Relaxed point defects in Y2La4O6P3Cu3 (Cmcm)

Each is one defect in a periodic cell, named by the atoms that it adds and removes. Nearby atoms may have rearranged, and its site needn't be the most stable one. Unless it was free, the lattice is the bulk crystal's, which may come from another functional.

La in place of one O atom (Cu18La25O35P18Y12, charge -3), loosely relaxed in r2SCAN:
108
Lattice="-11.927 0 0 -5.9635 10.3383 0 0 0 -14.9393" pbc="T T T"
La -13.563 3.78 -14.438
O -5.997 1.032 -14.073
O -9.72 1.11 -14.051
O -7.866 4.624 -14.063
O -10.047 8.083 -14.058
O -13.77 8.266 -14.085
O -1.959 1.321 -14.042
O -4.065 4.681 -14.022
O -5.963 7.855 -14.044
Y -5.983 5.734 -13.537
Y -11.89 9.23 -13.513
La -7.875 9.223 -13.46
La -7.898 2.306 -13.41
La -9.944 5.786 -13.443
La -15.972 9.182 -13.417
Y -11.697 1.785 -13.337
La -4.119 2.265 -13.333
La -14.091 6.183 -13.15
Cu -11.993 4.515 -11.758
Cu -1.984 1.17 -11.21
P -9.989 3.419 -11.197
Cu -7.976 4.6 -11.201
Cu -4.026 4.621 -11.163
P -7.962 6.876 -11.213
Cu -6.009 8.011 -11.181
Cu -9.968 8.06 -11.234
P -9.956 10.326 -11.195
P -7.924 0.006 -11.102
Cu -9.925 1.137 -11.081
Cu -5.968 1.135 -11.134
P -5.99 3.482 -11.143
P -2.014 3.451 -11.138
P -11.931 6.911 -11.149
P -5.963 10.322 -11.132
P -4.044 6.906 -11.047
Cu -13.903 8.107 -11.023
La -9.994 5.72 -9.052
Y -11.936 2.336 -8.954
La -7.941 2.308 -8.99
La -3.98 2.294 -8.987
La -13.886 5.703 -9.011
La -15.945 9.185 -8.969
La -7.954 9.187 -9
Y -5.964 5.762 -8.899
Y -11.922 9.208 -8.899
O -10.029 1.215 -8.366
O -1.905 1.198 -8.363
O -7.868 4.667 -8.355
O -10.02 8.095 -8.351
O -5.954 1.061 -8.328
O -11.918 4.494 -8.338
O -4.062 4.635 -8.327
O -6 7.941 -8.321
O -13.817 8.094 -8.343
O -7.852 2.249 -6.593
O -4.055 2.233 -6.575
O -11.926 2.378 -6.641
O -13.813 5.681 -6.581
O -10.028 5.691 -6.612
O -5.953 5.83 -6.602
O -16.008 9.139 -6.594
O -7.856 9.154 -6.588
O -11.913 9.289 -6.594
Y -5.959 1.135 -6.012
Y -11.911 4.557 -6.043
La -7.93 4.605 -5.951
La -9.935 8.047 -5.952
Y -5.968 8.014 -6.011
La -9.94 1.154 -5.94
La -1.953 1.164 -5.942
La -3.974 4.591 -5.927
La -13.899 8.052 -5.94
P -7.926 0.012 -3.771
P -3.973 0.01 -3.759
P -9.944 3.436 -3.828
P -5.957 3.42 -3.781
Cu -13.905 5.743 -3.819
Cu -9.928 5.732 -3.814
P -11.917 6.888 -3.811
P -7.927 6.901 -3.79
P -3.991 6.909 -3.809
Cu -11.911 9.222 -3.761
Cu -11.901 2.279 -3.706
Cu -7.929 2.28 -3.717
Cu -3.968 2.281 -3.722
P -13.874 3.444 -3.744
Cu -5.952 5.762 -3.721
Cu -15.902 9.18 -3.744
Cu -7.917 9.181 -3.716
P -17.869 10.311 -3.75
Y -11.864 4.62 -1.878
La -1.887 1.127 -1.574
La -3.964 4.595 -1.596
La -13.859 8.047 -1.552
La -10.01 1.157 -1.494
Y -5.941 1.15 -1.455
La -7.948 4.594 -1.541
La -9.96 8.021 -1.535
Y -5.95 8.091 -1.389
O -7.818 2.286 -0.927
O -4.129 2.281 -0.852
O -10.024 5.661 -0.884
O -13.823 5.772 -0.915
O -5.995 5.833 -0.906
O -15.91 9.036 -0.922
O -7.947 9.023 -0.892
O -11.88 9.313 -0.913
O -11.717 2.654 -0.554

La in place of one O atom (Cu18La25O35P18Y12, charge +2, atomic moments summing to 0.7 μB), relaxed in r2SCAN:
108
Lattice="-11.927 0 0 -5.9635 10.3383 0 0 0 -14.9393" pbc="T T T"
La -13.608 3.597 -14.51
O -6.021 1.042 -14.07
O -9.969 1.15 -14.051
O -1.785 1.18 -14.075
O -7.84 4.631 -14.066
O -4.022 4.654 -14.087
O -5.94 7.945 -14.065
O -10.013 8.118 -14.07
O -13.821 8.229 -14.066
Y -5.953 5.753 -13.526
Y -11.902 9.224 -13.495
La -7.952 2.3 -13.396
La -9.861 5.807 -13.404
La -15.922 9.192 -13.41
La -7.931 9.181 -13.422
La -4.153 2.208 -13.297
La -14.031 6.125 -13.153
Y -11.702 1.987 -13.027
Cu -11.952 4.577 -11.754
P -1.992 3.439 -11.258
Cu -1.995 1.15 -11.161
P -9.963 3.438 -11.169
P -5.981 3.472 -11.195
Cu -7.951 4.601 -11.184
Cu -4.014 4.607 -11.189
P -11.921 6.92 -11.199
P -7.947 6.876 -11.222
Cu -5.992 8.003 -11.186
Cu -9.96 8.056 -11.187
P -9.967 10.318 -11.21
P -7.932 0.001 -11.139
Cu -5.982 1.126 -11.122
P -4.028 6.898 -11.141
P -5.963 10.308 -11.147
Cu -9.921 1.134 -11.012
Cu -13.897 8.096 -11.025
La -7.929 2.306 -8.973
La -3.989 2.298 -8.985
La -13.877 5.706 -9.006
La -9.983 5.722 -9.023
La -15.93 9.17 -8.954
La -7.951 9.173 -8.984
Y -11.924 2.335 -8.908
Y -5.967 5.763 -8.9
Y -11.927 9.211 -8.896
O -10.037 1.205 -8.373
O -1.896 1.213 -8.382
O -4.057 4.643 -8.366
O -7.867 4.666 -8.362
O -13.826 8.073 -8.375
O -10.025 8.092 -8.365
O -5.949 1.065 -8.339
O -11.934 4.494 -8.337
O -5.985 7.944 -8.331
O -7.859 2.24 -6.575
O -4.057 2.245 -6.571
O -11.923 2.387 -6.582
O -13.824 5.689 -6.57
O -10.032 5.692 -6.572
O -5.949 5.834 -6.595
O -15.993 9.134 -6.568
O -7.863 9.152 -6.578
O -11.936 9.289 -6.595
Y -5.958 1.135 -6.022
La -1.971 1.156 -5.956
Y -11.924 4.576 -6.046
La -7.922 4.601 -5.959
La -3.986 4.601 -5.951
Y -5.966 8.019 -6.016
La -9.95 8.059 -5.965
La -9.942 1.149 -5.942
La -13.902 8.05 -5.95
Cu -9.914 5.758 -3.883
Cu -11.919 2.309 -3.788
Cu -3.988 2.283 -3.753
P -9.932 3.456 -3.774
Cu -13.902 5.749 -3.805
Cu -5.953 5.762 -3.758
P -11.916 6.907 -3.772
P -7.917 6.905 -3.775
Cu -7.923 9.173 -3.778
P -7.934 0.015 -3.725
P -3.989 0.008 -3.736
Cu -7.922 2.285 -3.738
P -5.96 3.425 -3.724
P -13.9 3.457 -3.739
P -3.988 6.913 -3.727
Cu -15.905 9.187 -3.719
Cu -11.922 9.228 -3.744
P -17.878 10.321 -3.725
Y -11.784 4.704 -1.912
La -1.995 1.048 -1.642
La -4.037 4.62 -1.616
La -9.965 1.191 -1.519
La -7.943 4.598 -1.539
La -9.946 8.038 -1.544
Y -5.941 8.026 -1.45
La -13.879 8.053 -1.545
Y -5.959 1.137 -1.448
O -7.875 2.256 -0.894
O -10.066 5.669 -0.865
O -5.975 5.84 -0.886
O -7.859 9.111 -0.905
O -15.987 9.152 -0.893
O -11.899 9.287 -0.893
O -4.021 2.209 -0.836
O -11.913 2.641 -0.833
O -13.633 5.666 -0.822

La in place of one O atom (Cu18La25O35P18Y12, charge +4, atomic moments summing to 0.5 μB), relaxed in r2SCAN:
108
Lattice="-11.927 0 0 -5.9635 10.3383 0 0 0 -14.9393" pbc="T T T"
La -13.817 3.488 -14.708
O -6.007 1.038 -14.062
O -1.719 1.161 -14.12
O -7.856 4.646 -14.062
O -4.042 4.71 -14.129
O -5.942 7.948 -14.079
O -10.009 8.103 -14.064
O -13.827 8.189 -14.056
O -9.963 1.136 -14.039
Y -5.964 5.767 -13.532
Y -11.906 9.205 -13.492
La -7.954 2.303 -13.397
La -9.86 5.808 -13.4
La -15.919 9.183 -13.411
La -7.924 9.179 -13.431
La -4.211 2.196 -13.222
Y -11.704 2.025 -13.089
La -14.014 6.076 -13.145
Cu -11.94 4.582 -11.507
P -1.987 3.441 -11.407
Cu -1.991 1.164 -11.177
P -9.956 3.438 -11.215
P -5.982 3.475 -11.2
Cu -7.947 4.608 -11.181
Cu -4.013 4.611 -11.191
P -11.917 6.925 -11.228
P -7.943 6.883 -11.232
P -4.025 6.9 -11.155
Cu -5.988 8.018 -11.187
Cu -9.957 8.06 -11.184
P -9.964 10.322 -11.22
P -5.96 10.328 -11.176
Cu -5.991 1.119 -11.102
P -13.899 10.334 -11.129
Cu -9.924 1.139 -11.036
Cu -13.898 8.09 -11.044
La -7.933 2.302 -8.968
La -3.99 2.296 -8.975
La -13.89 5.721 -8.984
La -9.964 5.733 -9.011
La -15.923 9.173 -8.955
La -7.948 9.181 -8.99
Y -11.911 2.322 -8.889
Y -5.964 5.768 -8.904
Y -11.931 9.215 -8.887
O -10.037 1.21 -8.368
O -1.894 1.235 -8.399
O -11.939 4.492 -8.356
O -4.045 4.637 -8.382
O -7.866 4.667 -8.373
O -13.819 8.056 -8.37
O -10.027 8.09 -8.377
O -5.939 1.073 -8.345
O -5.988 7.948 -8.34
O -7.855 2.238 -6.575
O -4.058 2.248 -6.555
O -11.927 2.387 -6.566
O -13.827 5.677 -6.551
O -10.036 5.69 -6.574
O -5.933 5.825 -6.597
O -15.994 9.131 -6.568
O -7.862 9.174 -6.582
O -11.939 9.292 -6.594
Y -11.918 4.576 -6.053
Y -5.965 1.13 -6.022
La -1.973 1.162 -5.961
La -7.922 4.601 -5.969
La -3.983 4.601 -5.953
Y -5.97 8.017 -6.031
La -9.95 8.061 -5.975
La -9.934 1.143 -5.935
La -13.906 8.054 -5.942
Cu -9.919 5.754 -3.917
Cu -11.922 2.303 -3.773
Cu -3.99 2.283 -3.754
P -9.933 3.447 -3.773
Cu -13.907 5.741 -3.784
Cu -5.97 5.771 -3.794
P -11.922 6.906 -3.775
P -7.929 6.901 -3.807
Cu -7.924 9.159 -3.822
P -7.933 0.013 -3.702
P -4 0.004 -3.722
Cu -7.925 2.281 -3.737
P -5.971 3.419 -3.715
P -3.992 6.916 -3.71
Cu -15.9 9.188 -3.708
Cu -11.925 9.224 -3.744
P -17.874 10.316 -3.716
P -13.9 3.45 -3.628
Y -11.735 4.715 -1.928
La -2.014 0.941 -1.712
La -4.155 4.662 -1.685
La -9.947 1.197 -1.501
La -7.968 4.6 -1.54
La -9.955 8.024 -1.545
Y -5.936 8.035 -1.462
La -13.869 8.055 -1.526
Y -5.947 1.137 -1.434
O -7.865 2.25 -0.883
O -10.057 5.684 -0.85
O -6.012 5.852 -0.911
O -7.868 9.084 -0.921
O -15.971 9.154 -0.898
O -11.905 9.288 -0.881
O -3.96 2.257 -0.788
O -13.508 5.598 -0.718
O -11.799 2.825 -0.621

La in place of one O atom (Cu18La25O35P18Y12, charge -2, atomic moments summing to 0.5 μB), loosely relaxed in r2SCAN:
108
Lattice="-11.927 0 0 -5.9635 10.3383 0 0 0 -14.9393" pbc="T T T"
La -13.659 3.698 -14.565
O -6 1.038 -14.077
O -9.762 1.112 -14.051
O -7.852 4.62 -14.061
O -5.945 7.883 -14.05
O -10.037 8.093 -14.061
O -13.781 8.25 -14.087
O -1.921 1.272 -14.048
O -4.071 4.7 -14.005
Y -5.98 5.748 -13.521
Y -11.895 9.229 -13.51
La -7.908 2.303 -13.403
La -9.907 5.793 -13.421
La -15.946 9.18 -13.415
La -7.895 9.221 -13.448
Y -11.694 1.884 -13.291
La -4.125 2.249 -13.295
La -14.088 6.134 -13.136
Cu -11.992 4.522 -11.812
Cu -1.982 1.171 -11.197
P -9.992 3.423 -11.199
Cu -7.975 4.599 -11.19
Cu -4.031 4.621 -11.164
P -11.929 6.908 -11.17
P -7.957 6.877 -11.217
Cu -6.005 8.019 -11.183
Cu -9.968 8.059 -11.22
P -9.957 10.322 -11.187
P -7.925 0.002 -11.115
Cu -9.923 1.135 -11.076
Cu -5.971 1.131 -11.125
P -5.993 3.479 -11.138
P -2.009 3.454 -11.146
P -4.043 6.909 -11.054
P -5.961 10.328 -11.141
Cu -13.902 8.099 -11.033
Y -11.94 2.336 -8.952
La -7.94 2.304 -8.987
La -3.982 2.297 -8.984
La -13.884 5.7 -9.01
La -9.996 5.721 -9.045
La -15.94 9.183 -8.969
La -7.953 9.182 -8.998
Y -5.966 5.762 -8.898
Y -11.926 9.206 -8.898
O -10.034 1.215 -8.369
O -1.903 1.196 -8.367
O -7.875 4.667 -8.357
O -10.023 8.092 -8.355
O -5.958 1.059 -8.327
O -11.92 4.494 -8.34
O -4.062 4.639 -8.327
O -5.998 7.945 -8.323
O -13.819 8.089 -8.347
O -7.854 2.248 -6.59
O -4.056 2.232 -6.573
O -11.926 2.379 -6.633
O -13.812 5.684 -6.572
O -10.032 5.692 -6.604
O -5.954 5.832 -6.602
O -16.002 9.135 -6.589
O -7.861 9.152 -6.587
O -11.915 9.287 -6.592
Y -5.962 1.133 -6.013
Y -11.915 4.558 -6.042
La -7.932 4.604 -5.954
La -9.939 8.047 -5.953
Y -5.968 8.016 -6.014
La -9.942 1.152 -5.944
La -1.955 1.162 -5.95
La -3.976 4.591 -5.93
La -13.897 8.051 -5.941
P -7.924 0.016 -3.764
P -9.941 3.44 -3.815
P -5.957 3.422 -3.773
Cu -13.902 5.744 -3.821
Cu -9.925 5.737 -3.82
P -11.915 6.894 -3.793
P -7.926 6.903 -3.779
P -3.992 6.913 -3.788
Cu -11.912 9.225 -3.751
P -17.866 10.313 -3.756
P -3.977 0.013 -3.744
Cu -11.904 2.283 -3.721
Cu -7.924 2.283 -3.725
Cu -3.974 2.285 -3.731
P -13.877 3.445 -3.741
Cu -5.956 5.761 -3.742
Cu -15.899 9.185 -3.741
Cu -7.915 9.182 -3.728
Y -11.841 4.631 -1.875
La -1.917 1.096 -1.613
La -3.99 4.611 -1.615
La -9.984 1.173 -1.504
La -7.953 4.595 -1.539
La -9.949 8.027 -1.536
La -13.862 8.051 -1.548
Y -5.922 1.157 -1.444
Y -5.944 8.045 -1.412
O -7.819 2.283 -0.924
O -10.049 5.661 -0.861
O -13.768 5.759 -0.892
O -6.002 5.831 -0.896
O -7.896 9.039 -0.884
O -15.951 9.08 -0.916
O -11.881 9.309 -0.909
O -4.09 2.31 -0.819
O -11.73 2.616 -0.606

La in place of one P atom (Cu18La25O36P17Y12, charge +2, atomic moments summing to 1.1 μB), relaxed in r2SCAN:
108
Lattice="-11.927 0 0 -5.9635 10.3383 0 0 0 -14.9393" pbc="T T T"
O -11.926 4.779 -14.239
O -5.97 1.048 -14.06
O -7.869 4.588 -14.05
O -4.059 4.595 -14.057
O -5.959 7.873 -14.077
O -13.839 8.099 -14.073
O -10.005 8.1 -14.073
O -10.23 1.225 -14.009
O -1.734 1.249 -14.038
Y -11.941 2.684 -13.897
Y -5.967 5.705 -13.514
Y -11.927 9.196 -13.53
La -7.965 2.256 -13.424
La -3.985 2.267 -13.443
La -13.943 5.777 -13.441
La -9.91 5.779 -13.448
La -15.871 9.078 -13.427
La -7.979 9.092 -13.43
La -11.929 0.558 -11.928
Cu -5.97 1.122 -11.192
P -13.854 3.372 -11.243
P -9.975 3.381 -11.236
P -5.957 3.419 -11.19
Cu -11.922 4.498 -11.206
Cu -7.939 4.565 -11.203
Cu -3.984 4.561 -11.202
P -11.925 6.815 -11.214
P -7.925 6.841 -11.198
P -3.996 6.833 -11.195
Cu -13.885 7.953 -11.165
Cu -9.974 7.952 -11.171
Cu -5.963 8.061 -11.203
P -13.792 10.194 -11.19
P -10.064 10.188 -11.197
Cu -9.538 1.215 -10.972
Cu -2.426 1.227 -11.017
La -13.905 5.713 -8.968
La -9.943 5.714 -8.964
La -15.897 9.144 -8.953
La -7.872 2.314 -8.883
La -4.043 2.309 -8.883
Y -5.959 5.762 -8.888
La -7.953 9.14 -8.948
Y -11.927 9.177 -8.862
Y -11.918 2.333 -8.773
O -5.958 1.029 -8.283
O -9.99 1.207 -8.335
O -1.915 1.201 -8.338
O -11.925 4.504 -8.308
O -7.851 4.64 -8.332
O -4.068 4.633 -8.331
O -5.962 7.944 -8.34
O -13.821 8.06 -8.343
O -10.027 8.062 -8.342
O -13.827 5.686 -6.561
O -10.024 5.684 -6.561
O -5.958 5.837 -6.585
O -15.992 9.126 -6.56
O -7.86 9.127 -6.56
O -11.924 9.258 -6.559
O -7.837 2.246 -6.526
O -4.082 2.241 -6.528
O -11.919 2.382 -6.548
Y -5.959 1.104 -5.951
Y -11.924 4.579 -5.979
Y -5.96 8.01 -5.999
La -9.937 1.145 -5.901
La -1.975 1.148 -5.903
La -7.928 4.611 -5.897
La -3.987 4.608 -5.898
La -13.905 8.033 -5.918
La -9.941 8.033 -5.916
P -13.906 3.46 -3.763
P -9.947 3.461 -3.759
Cu -13.914 5.744 -3.754
Cu -9.931 5.742 -3.755
P -7.935 0.006 -3.725
P -3.989 0.007 -3.73
Cu -11.922 2.326 -3.7
Cu -7.932 2.281 -3.738
Cu -3.988 2.28 -3.739
P -5.963 3.411 -3.7
Cu -5.958 5.746 -3.709
P -11.925 6.879 -3.735
P -7.917 6.903 -3.735
P -4.008 6.904 -3.736
Cu -15.922 9.174 -3.745
Cu -11.921 9.21 -3.733
Cu -7.922 9.175 -3.747
P -5.96 10.319 -3.718
La -9.961 1.125 -1.567
La -1.969 1.13 -1.572
La -3.985 4.579 -1.553
Y -11.924 4.751 -1.627
La -13.91 8.058 -1.575
La -9.932 8.059 -1.575
La -7.936 4.574 -1.548
Y -5.968 1.116 -1.449
Y -5.961 7.997 -1.441
O -11.927 2.555 -1.082
O -7.911 2.181 -0.865
O -4.035 2.185 -0.877
O -13.892 5.735 -0.946
O -9.96 5.734 -0.946
O -5.965 5.794 -0.884
O -15.99 9.123 -0.876
O -7.858 9.131 -0.876
O -11.923 9.278 -0.879

La in place of one P atom (Cu18La25O36P17Y12, charge +4), relaxed in r2SCAN:
108
Lattice="-11.927 0 0 -5.9635 10.3383 0 0 0 -14.9393" pbc="T T T"
O -11.927 4.82 -14.284
O -5.956 1.06 -14.051
O -5.963 7.926 -14.06
O -13.817 8.08 -14.103
O -10.027 8.082 -14.101
Y -11.908 2.74 -13.987
O -7.866 4.581 -14.046
O -4.057 4.574 -14.043
O -10.31 1.146 -13.926
O -1.559 1.143 -13.9
Y -11.925 9.193 -13.561
Y -5.963 5.705 -13.519
La -13.941 5.772 -13.467
La -9.913 5.778 -13.473
La -15.83 9.025 -13.497
La -8.019 9.038 -13.488
La -7.957 2.246 -13.421
La -3.963 2.245 -13.404
La -11.895 0.781 -11.975
P -9.997 3.384 -11.267
Cu -5.971 1.102 -11.199
P -13.849 3.375 -11.228
P -5.96 3.414 -11.187
Cu -11.932 4.507 -11.219
Cu -7.944 4.568 -11.225
Cu -3.992 4.566 -11.213
P -11.924 6.822 -11.224
P -4.008 6.849 -11.217
P -7.911 6.86 -11.212
Cu -13.89 7.943 -11.174
Cu -9.974 7.96 -11.173
Cu -5.96 8.154 -11.221
P -13.83 10.185 -11.23
P -10.005 10.205 -11.225
Cu -9.508 1.248 -10.845
Cu -2.358 1.224 -10.813
La -13.91 5.726 -8.962
La -9.945 5.728 -8.958
La -7.854 2.339 -8.865
La -4.084 2.331 -8.869
Y -5.966 5.761 -8.885
La -15.891 9.096 -8.95
La -7.964 9.093 -8.939
Y -11.931 9.171 -8.856
Y -11.952 2.412 -8.746
O -10.075 1.183 -8.504
O -1.901 1.19 -8.438
O -13.825 8.062 -8.35
O -5.977 1.03 -8.297
O -11.928 4.539 -8.295
O -7.857 4.638 -8.337
O -4.074 4.64 -8.336
O -5.961 7.936 -8.342
O -10.035 8.058 -8.348
O -11.928 2.389 -6.566
O -13.836 5.691 -6.56
O -10.023 5.687 -6.561
O -5.966 5.836 -6.588
O -15.994 9.139 -6.576
O -7.866 9.134 -6.567
O -11.926 9.259 -6.568
O -7.871 2.229 -6.543
O -4.084 2.228 -6.537
Y -11.928 4.598 -5.959
Y -5.964 8.007 -5.994
La -9.955 1.134 -5.917
Y -5.971 1.095 -5.946
La -1.984 1.139 -5.913
La -7.933 4.617 -5.891
La -3.992 4.612 -5.895
La -13.906 8.034 -5.915
La -9.946 8.03 -5.912
Cu -7.934 2.278 -3.754
Cu -3.988 2.277 -3.754
P -13.909 3.452 -3.776
P -9.947 3.453 -3.778
Cu -13.92 5.739 -3.766
Cu -9.928 5.738 -3.766
P -11.927 6.878 -3.752
Cu -15.924 9.169 -3.764
Cu -7.923 9.172 -3.764
P -7.94 0.007 -3.746
P -3.987 0.009 -3.741
Cu -11.923 2.32 -3.712
P -5.963 3.399 -3.685
Cu -5.959 5.735 -3.711
P -7.912 6.899 -3.742
P -4.014 6.899 -3.749
Cu -11.922 9.215 -3.748
P -5.962 10.315 -3.737
Y -11.924 4.766 -1.685
La -9.944 1.106 -1.614
La -1.964 1.109 -1.607
La -7.938 4.569 -1.553
La -13.902 8.047 -1.617
La -9.94 8.053 -1.614
La -3.981 4.567 -1.548
Y -5.961 7.989 -1.473
Y -5.952 1.118 -1.444
O -11.921 2.553 -1.129
O -13.903 5.727 -0.969
O -9.954 5.728 -0.969
O -5.961 5.811 -0.867
O -15.983 9.113 -0.904
O -7.868 9.124 -0.897
O -11.925 9.29 -0.895
O -3.974 2.147 -0.834
O -7.933 2.155 -0.847

La in place of one P atom (Cu18La25O36P17Y12, charge -2, atomic moments summing to 1.1 μB), relaxed in r2SCAN:
108
Lattice="-11.927 0 0 -5.9635 10.3383 0 0 0 -14.9393" pbc="T T T"
O -10.106 1.244 -14.209
O -13.774 7.984 -14.232
O -5.903 1.081 -14.114
O -1.905 1.202 -14.093
O -11.901 4.505 -14.12
O -4.048 4.642 -14.075
O -7.83 4.673 -14.079
O -5.994 7.93 -14.131
O -10.014 8.099 -14.081
Y -11.962 2.33 -13.591
La -15.925 9.16 -13.564
Y -5.939 5.757 -13.518
Y -11.968 9.213 -13.512
La -7.959 2.262 -13.401
La -3.996 2.294 -13.406
La -13.875 5.734 -13.441
La -9.926 5.748 -13.424
La -7.945 9.193 -13.419
P -3.99 0 -11.205
P -0.015 0.025 -11.208
Cu -6.01 1.101 -11.21
Cu -1.991 1.16 -11.207
Cu -10.418 1.587 -11.203
P -13.856 3.44 -11.206
P -5.913 3.484 -11.206
P -9.853 3.631 -11.207
Cu -11.888 4.554 -11.209
Cu -3.944 4.617 -11.207
Cu -7.83 4.676 -11.208
P -11.812 6.842 -11.21
P -15.864 6.894 -11.208
P -7.854 6.931 -11.207
Cu -13.774 7.758 -11.19
Cu -9.899 8.06 -11.207
Cu -5.868 8.065 -11.205
La -14.54 10.149 -11.207
La -7.96 2.263 -9.015
La -3.997 2.294 -9.008
La -13.876 5.73 -8.967
La -9.925 5.747 -8.99
La -7.945 9.192 -8.996
Y -5.94 5.758 -8.896
La -15.922 9.164 -8.852
Y -11.969 9.214 -8.901
Y -11.963 2.331 -8.821
O -5.904 1.081 -8.301
O -1.905 1.2 -8.32
O -11.9 4.506 -8.293
O -4.048 4.643 -8.338
O -7.83 4.673 -8.335
O -5.992 7.931 -8.284
O -10.014 8.097 -8.334
O -10.106 1.247 -8.202
O -13.772 7.982 -8.177
O -7.856 2.255 -6.568
O -4.053 2.255 -6.559
O -10.014 5.692 -6.554
O -5.945 5.824 -6.565
O -7.871 9.142 -6.56
O -11.977 2.412 -6.519
O -13.82 5.641 -6.527
O -16.016 9.116 -6.5
O -11.909 9.299 -6.548
Y -5.958 1.14 -6.031
Y -11.916 4.583 -5.987
Y -5.986 8.008 -5.988
La -9.95 1.165 -5.896
La -1.991 1.154 -5.915
La -7.926 4.593 -5.947
La -3.971 4.588 -5.928
La -13.883 8.028 -5.884
La -9.949 8.049 -5.944
P -7.932 0.012 -3.736
P -3.995 0.008 -3.738
Cu -11.928 2.316 -3.737
Cu -7.926 2.289 -3.737
Cu -3.997 2.281 -3.736
P -13.906 3.445 -3.737
P -5.963 3.424 -3.737
P -9.953 3.463 -3.737
Cu -13.89 5.719 -3.738
Cu -9.934 5.735 -3.737
Cu -5.957 5.749 -3.737
P -11.911 6.864 -3.736
P -7.926 6.899 -3.736
P -3.996 6.889 -3.737
Cu -15.922 9.171 -3.736
Cu -11.918 9.21 -3.737
Cu -7.941 9.176 -3.738
P -5.973 10.314 -3.737
La -9.949 1.165 -1.578
La -1.991 1.153 -1.56
La -13.884 8.026 -1.588
Y -11.917 4.584 -1.485
La -7.927 4.594 -1.527
La -3.97 4.589 -1.545
Y -5.986 8.007 -1.488
La -9.949 8.052 -1.532
Y -5.956 1.139 -1.443
O -11.976 2.412 -0.955
O -16.016 9.116 -0.976
O -7.854 2.255 -0.906
O -4.052 2.257 -0.916
O -13.819 5.644 -0.945
O -10.015 5.694 -0.92
O -5.945 5.823 -0.909
O -7.87 9.143 -0.914
O -11.91 9.298 -0.924

La in place of one P atom (Cu18La25O36P17Y12, charge -4), relaxed in r2SCAN:
108
Lattice="-11.927 0 0 -5.9635 10.3383 0 0 0 -14.9393" pbc="T T T"
O -13.759 7.925 -14.267
O -10.138 1.281 -14.207
O -6.032 7.913 -14.158
O -5.852 1.104 -14.143
O -1.903 1.202 -14.097
O -11.902 4.508 -14.131
O -4.052 4.645 -14.082
O -7.838 4.707 -14.087
O -9.999 8.091 -14.088
Y -11.966 2.341 -13.576
Y -5.949 5.76 -13.522
La -15.902 9.165 -13.517
Y -12.021 9.237 -13.525
La -7.976 2.198 -13.375
La -3.994 2.296 -13.407
La -13.878 5.735 -13.441
La -9.925 5.748 -13.423
La -7.937 9.19 -13.418
P -11.92 0.018 -11.209
P -3.952 0.007 -11.204
Cu -5.96 1.095 -11.208
Cu -1.96 1.163 -11.206
Cu -10.365 1.541 -11.206
P -13.85 3.443 -11.206
P -5.915 3.474 -11.206
P -9.883 3.615 -11.204
Cu -11.895 4.585 -11.208
Cu -3.949 4.61 -11.207
Cu -7.845 4.654 -11.208
P -15.88 6.883 -11.205
P -11.813 6.86 -11.21
P -7.853 6.919 -11.207
Cu -13.801 7.702 -11.201
Cu -9.894 8.067 -11.208
Cu -5.87 8.061 -11.207
La -14.442 10.118 -11.208
La -7.975 2.205 -9.037
La -3.993 2.297 -9.006
La -13.878 5.735 -8.969
La -9.922 5.75 -8.991
La -7.938 9.192 -8.997
Y -5.947 5.762 -8.892
La -15.9 9.169 -8.898
Y -12.018 9.24 -8.887
Y -11.964 2.345 -8.837
O -5.853 1.107 -8.271
O -1.9 1.204 -8.316
O -11.901 4.511 -8.281
O -4.051 4.646 -8.33
O -7.837 4.706 -8.326
O -6.03 7.914 -8.258
O -10 8.091 -8.326
O -10.137 1.281 -8.206
O -13.755 7.927 -8.146
O -7.86 2.267 -6.569
O -5.94 5.815 -6.551
O -4.038 2.265 -6.54
O -11.983 2.42 -6.514
O -13.826 5.63 -6.509
O -10.024 5.69 -6.545
O -16.036 9.107 -6.5
O -7.876 9.161 -6.547
O -11.9 9.3 -6.535
Y -5.961 1.146 -6.036
Y -11.923 4.584 -5.984
La -7.931 4.595 -5.959
Y -5.992 8.009 -5.996
La -9.949 8.052 -5.953
La -9.94 1.154 -5.921
La -1.985 1.162 -5.915
La -3.967 4.589 -5.924
La -13.894 8.048 -5.89
P -7.935 0.018 -3.735
P -3.995 0.01 -3.738
Cu -11.921 2.316 -3.736
Cu -7.932 2.292 -3.734
Cu -3.998 2.283 -3.737
P -13.903 3.449 -3.737
P -5.967 3.424 -3.738
P -9.952 3.461 -3.737
Cu -13.893 5.728 -3.737
Cu -9.938 5.736 -3.736
Cu -5.963 5.75 -3.738
P -11.914 6.872 -3.738
P -7.931 6.9 -3.733
P -4.001 6.893 -3.737
Cu -15.926 9.176 -3.738
Cu -11.919 9.215 -3.736
Cu -7.942 9.178 -3.737
P -5.973 10.319 -3.736
La -9.941 1.152 -1.552
La -1.986 1.16 -1.559
La -13.896 8.045 -1.585
Y -11.924 4.582 -1.488
La -7.931 4.595 -1.514
La -3.968 4.589 -1.548
Y -5.992 8.007 -1.48
La -9.95 8.051 -1.52
Y -5.961 1.145 -1.437
O -11.985 2.419 -0.96
O -13.825 5.629 -0.965
O -16.034 9.109 -0.977
O -7.859 2.267 -0.905
O -4.038 2.266 -0.935
O -10.026 5.69 -0.929
O -5.937 5.813 -0.922
O -7.875 9.163 -0.927
O -11.903 9.298 -0.938
